Relaxed point defects in Mg2GeO4 (Pnma)

Each is one defect in a periodic cell, named by the atoms that it adds and removes. Nearby atoms may have rearranged, and its site needn't be the most stable one. Unless it was free, the lattice is the bulk crystal's, which may come from another functional.

Sc in place of one Ge atom (Ge15Mg32O64Sc, charge +3, atomic moments summing to 1.7 μB), loosely relaxed in r2SCAN:
112
Lattice="0 -6.0233 -9.8262 0 6.0233 -9.8262 10.2929 -6.0233 0" pbc="T T T"
Ge 0.994 -1.542 -17.511
Mg 5.213 -3.038 -17.228
Ge 9.353 -4.517 -16.897
O 8.622 -5.903 -16.067
O 8.624 -3.13 -16.068
O 3.495 -3.145 -15.952
O 3.329 0.073 -16.006
O 0.722 1.506 -15.999
O 5.826 -4.518 -15.9
O 0.97 -1.48 -15.752
Ge 4.223 -4.518 -15.081
Mg 2.896 -1.644 -14.814
Sc 2.518 1.505 -14.79
Mg 10.123 -6.098 -14.734
Mg 7.445 -4.518 -14.709
Mg 0.072 -3.02 -14.74
Mg 10.122 -2.936 -14.735
Ge 6.137 -1.469 -14.453
O 9.324 -4.517 -13.716
O 6.879 -6.177 -13.626
O 6.877 -2.86 -13.626
O 4.534 -1.473 -13.626
O 1.784 -2.83 -13.453
O 9.717 -7.53 -13.403
O 1.722 0.02 -13.438
O 4.236 -4.518 -13.331
Ge 1.03 -1.464 -12.607
Mg 5.186 -6.028 -12.309
Mg 2.371 -4.517 -12.313
Mg 5.186 -3.008 -12.309
Mg 5.219 -0.034 -12.279
Mg 8.011 -7.538 -12.239
Mg 8.011 -1.496 -12.239
Ge 9.236 -4.517 -11.959
Mg 2.206 1.505 -11.962
O 6.133 -7.527 -11.285
O 6.132 -1.508 -11.284
O 8.651 -9.149 -11.12
O 8.558 -5.923 -11.113
O 0.708 -4.518 -11.136
O 8.558 -3.111 -11.114
O 8.649 0.116 -11.12
O 3.486 0.158 -11.054
O 0.526 1.505 -11.084
O 3.487 2.853 -11.054
O 3.493 -5.914 -10.988
O 5.823 -4.518 -10.998
O 3.494 -3.121 -10.988
O 5.831 1.505 -11.013
O 0.987 -1.445 -10.868
O 0.986 4.457 -10.868
Ge 4.237 -4.518 -10.173
Ge 4.26 1.505 -10.148
Mg 2.852 -7.565 -9.904
Mg 2.853 -1.471 -9.903
Mg 10.243 -6.02 -9.805
Mg 7.434 -4.518 -9.754
Mg 0.035 -2.98 -9.843
Mg 10.242 -3.015 -9.805
Mg 7.516 1.506 -9.803
Ge 6.16 -7.534 -9.538
Ge 6.16 -1.502 -9.537
O 9.454 -10.54 -8.802
O 4.523 -7.619 -8.765
O 9.303 -4.518 -8.782
O 4.523 -1.416 -8.765
O 6.895 -8.914 -8.679
O 6.896 -0.121 -8.68
O 1.73 -6.191 -8.565
O 6.788 -6.126 -8.648
O 6.786 -2.911 -8.646
O 1.729 -2.844 -8.565
O 9.679 -7.519 -8.492
O 9.678 -1.514 -8.492
O 1.707 -0.09 -8.548
O 1.707 3.103 -8.548
O 4.24 -4.518 -8.394
O 4.252 1.505 -8.415
Mg 2.316 -4.518 -7.712
Ge 0.994 -1.468 -7.685
Mg 4.926 -6.166 -7.464
Mg 4.926 -2.87 -7.463
Mg 7.977 -7.491 -7.352
Mg 7.977 -1.543 -7.352
Mg 5.212 0.025 -7.402
Mg 2.344 1.506 -7.439
Ge 9.318 -4.517 -7.038
O 6.052 -7.451 -6.376
O 6.052 -1.584 -6.376
O 8.581 -5.891 -6.163
O 3.33 -3.086 -6.178
O 8.584 -3.141 -6.162
O 0.649 1.506 -6.246
O 3.493 0.134 -6.126
O 0.969 -1.53 -5.925
O 4.773 -4.518 -4.981
Mg 2.896 -1.368 -4.987
Mg 0.072 0.009 -4.914
Mg 7.664 -4.518 -4.723
Ge 6.137 -1.543 -4.626
O 9.48 -4.517 -3.862
O 6.863 -6.1 -3.776
O 6.861 -2.937 -3.776
O 4.534 -1.538 -3.8
O 4.324 -4.517 -3.67
O 9.717 -7.527 -3.577
O 1.72 -3.032 -3.611
O 1.785 -0.182 -3.627
Ge 1.03 -1.548 -2.78
Mg 5.219 -2.978 -2.453
Ge 9.399 -4.517 -2.113
Mg 0.035 -0.031 -0.016

Sc in place of one Ge atom (Ge15Mg32O64Sc, atomic moments summing to 0.8 μB), loosely relaxed in r2SCAN:
112
Lattice="0 -6.0233 -9.8262 0 6.0233 -9.8262 10.2929 -6.0233 0" pbc="T T T"
Ge 0.97 -1.511 -17.505
Mg 5.15 -3.002 -17.19
Ge 9.33 -4.519 -16.887
O 6.094 -1.49 -16.179
O 3.389 -0.038 -16.053
O 0.658 1.503 -16.077
O 8.608 -5.907 -16.035
O 8.61 -3.13 -16.036
O 5.791 -4.518 -15.868
O 3.455 -3.138 -15.898
O 0.925 -1.512 -15.756
Ge 4.189 -4.517 -15.048
Mg 2.824 -1.562 -14.801
Mg 7.46 -4.518 -14.702
Mg 0.002 -0.001 -14.739
Mg 0.003 3.007 -14.739
Ge 6.123 -1.487 -14.43
O 9.35 -4.52 -13.724
O 6.834 -6.147 -13.587
O 6.834 -2.89 -13.586
O 4.51 -1.474 -13.623
O 1.721 -0.098 -13.452
O 9.677 -7.518 -13.409
O 1.699 -2.895 -13.449
O 4.205 -4.519 -13.299
O 4.201 1.503 -13.045
Ge 0.996 -1.494 -12.599
Mg 5.149 -6.033 -12.291
Mg 2.307 -4.52 -12.325
Mg 5.149 -3.005 -12.291
Mg 7.988 -7.529 -12.249
Mg 7.989 -1.511 -12.249
Mg 5.165 0.009 -12.226
Mg 2.338 1.502 -12.228
Ge 9.319 -4.52 -11.973
O 6.105 -7.523 -11.263
O 6.105 -1.514 -11.264
O 0.622 -4.52 -11.162
O 8.594 -9.149 -11.122
O 8.597 -5.91 -11.126
O 8.598 -3.129 -11.126
O 8.593 0.11 -11.122
O 0.626 1.503 -11.142
O 3.447 -5.913 -11.002
O 5.783 -4.52 -10.976
O 3.45 -3.123 -11.001
O 3.445 0.102 -10.905
O 5.8 1.503 -10.872
O 3.449 2.908 -10.905
O 0.951 4.507 -10.851
O 0.951 -1.5 -10.85
Ge 4.177 -4.519 -10.165
Ge 4.18 1.504 -10.092
Mg 10.284 -9.029 -9.843
Mg 2.84 -7.524 -9.849
Mg 7.459 -4.518 -9.794
Mg 2.841 -1.513 -9.848
Mg 0.002 -0.001 -9.822
Mg 10.283 -0.011 -9.844
Mg 7.47 1.506 -9.756
Mg 0.003 3.008 -9.823
Ge 6.137 -7.528 -9.512
Ge 6.138 -1.506 -9.513
O 9.362 -10.543 -8.81
O 9.349 -4.519 -8.808
O 4.53 -7.532 -8.704
O 6.853 -6.13 -8.673
O 6.852 -2.905 -8.674
O 4.531 -1.5 -8.705
O 6.865 -8.908 -8.648
O 1.687 -6.153 -8.556
O 1.686 -2.889 -8.553
O 6.867 -0.127 -8.649
O 9.661 -7.531 -8.505
O 9.661 -1.507 -8.506
O 1.696 -0.115 -8.516
O 1.694 3.121 -8.515
O 4.189 -4.519 -8.419
O 4.208 1.505 -8.345
Ge 0.97 -1.505 -7.679
Mg 2.298 -4.522 -7.513
Mg 5.126 -6.017 -7.389
Mg 5.126 -3.017 -7.394
Mg 5.152 -0.009 -7.364
Mg 2.314 1.504 -7.392
Mg 7.98 -7.529 -7.335
Mg 7.98 -1.508 -7.335
Ge 9.311 -4.519 -7.059
O 6.094 -1.522 -6.354
O 8.584 -5.909 -6.211
O 8.585 -3.128 -6.211
O 3.389 -2.966 -6.232
O 0.62 1.503 -6.231
O 5.706 -4.515 -6.056
O 3.453 0.13 -6.073
O 0.926 -1.504 -5.929
Sc 3.925 -4.514 -5.102
Mg 2.824 -1.444 -4.975
Mg 10.274 -6.026 -4.907
Mg 7.415 -4.518 -4.896
Mg 10.275 -3.014 -4.906
Ge 6.123 -1.527 -4.604
O 9.335 -4.521 -3.898
O 4.51 -1.542 -3.799
O 6.858 -6.134 -3.747
O 6.857 -2.903 -3.747
O 9.678 -7.545 -3.583
O 1.72 -2.921 -3.627
O 1.701 -0.123 -3.624
Ge 0.997 -1.524 -2.773
Mg 5.165 -3.024 -2.4
Ge 9.304 -4.52 -2.15

Sc in place of one Ge atom (Ge15Mg32O64Sc, charge +2, atomic moments summing to 0.9 μB), loosely relaxed in r2SCAN:
112
Lattice="0 -6.0233 -9.8262 0 6.0233 -9.8262 10.2929 -6.0233 0" pbc="T T T"
Ge 0.989 -1.546 -17.513
Mg 5.212 -3.023 -17.21
Ge 9.385 -4.512 -16.887
O 8.651 -5.902 -16.056
O 8.651 -3.121 -16.056
O 3.358 0.086 -16.024
O 0.733 1.509 -16.025
O 5.841 -4.511 -15.879
O 3.496 -3.15 -15.933
O 0.98 -1.5 -15.758
Ge 4.24 -4.514 -15.066
Mg 2.882 -1.642 -14.814
Mg 10.215 -6.067 -14.74
Mg 7.477 -4.522 -14.701
Mg 0.059 -3.02 -14.738
Mg 10.228 -2.985 -14.741
Ge 6.116 -1.466 -14.448
O 9.346 -4.524 -13.722
O 6.877 -6.195 -13.621
O 6.876 -2.853 -13.624
O 4.515 -1.509 -13.628
O 1.764 -2.854 -13.453
O 1.706 -0.028 -13.459
O 9.707 -7.533 -13.412
O 4.235 -4.529 -13.319
O 4.06 1.474 -13.105
Ge 1.018 -1.48 -12.604
Mg 5.184 -6.051 -12.31
Mg 2.356 -4.515 -12.317
Mg 5.179 -3.004 -12.307
Mg 8.003 -1.508 -12.26
Mg 5.123 0.022 -12.299
Mg 7.997 -7.543 -12.243
Ge 9.289 -4.529 -11.969
Mg 2.337 1.498 -11.938
O 6.109 -7.56 -11.29
O 6.124 -1.483 -11.313
O 8.646 -9.153 -11.122
O 8.583 -5.925 -11.122
O 0.697 -4.523 -11.134
O 8.589 -3.125 -11.133
O 8.647 0.101 -11.13
O 0.582 1.496 -11.106
O 3.482 -5.929 -11.002
O 5.816 -4.523 -11.006
O 3.48 -3.128 -11.002
O 0.985 -1.472 -10.862
O 3.469 0.114 -10.884
O 5.837 1.495 -10.937
O 3.472 2.879 -10.896
O 0.973 4.462 -10.863
Ge 4.219 -4.528 -10.194
Ge 4.266 1.499 -10.084
Mg 2.848 -7.555 -9.873
Mg 2.865 -1.505 -9.858
Mg 10.28 -6.027 -9.811
Mg 7.456 -4.525 -9.796
Mg 0.041 -2.996 -9.836
Mg 10.266 -3.026 -9.813
Mg 7.512 1.53 -9.784
Mg 0.024 5.99 -9.84
Ge 6.183 -1.461 -9.57
Ge 6.139 -7.529 -9.541
O 9.436 -10.542 -8.803
O 9.325 -4.53 -8.795
O 4.568 -1.451 -8.75
O 6.894 -8.89 -8.664
O 4.521 -7.592 -8.733
O 6.789 -6.112 -8.667
O 6.852 -2.886 -8.706
O 6.913 -0.108 -8.672
O 1.718 -6.199 -8.578
O 9.684 -7.525 -8.488
O 1.73 -2.875 -8.541
O 9.677 -1.523 -8.498
O 1.712 -0.105 -8.524
O 1.696 3.087 -8.527
O 4.224 -4.515 -8.429
O 4.268 1.5 -8.345
Ge 0.998 -1.489 -7.678
Mg 2.298 -4.57 -7.628
Mg 5.142 -2.935 -7.563
Mg 4.941 -6.128 -7.453
Mg 5.217 0.008 -7.381
Mg 2.354 1.497 -7.42
Mg 7.978 -7.508 -7.349
Mg 8.002 -1.509 -7.348
Ge 9.33 -4.524 -7.052
O 6.058 -7.442 -6.373
O 6.1 -1.559 -6.386
O 8.588 -5.896 -6.175
O 8.583 -3.151 -6.181
O 3.466 -3.094 -6.216
O 0.648 1.495 -6.237
O 3.505 0.128 -6.095
O 1.022 -1.531 -5.921
O 4.602 -3.916 -5.837
Mg 2.869 -1.317 -4.916
Mg 0.052 -0.008 -4.915
Sc 2.859 -4.57 -4.735
Mg 7.659 -4.522 -4.732
Ge 6.133 -1.56 -4.631
O 9.465 -4.524 -3.864
O 6.82 -6.075 -3.804
O 6.831 -2.966 -3.793
O 4.526 -1.531 -3.814
O 9.706 -7.542 -3.598
O 1.726 -2.982 -3.64
O 1.751 -0.16 -3.609
Ge 1.008 -1.551 -2.776
Mg 5.125 -3.063 -2.482
Ge 9.388 -4.524 -2.114
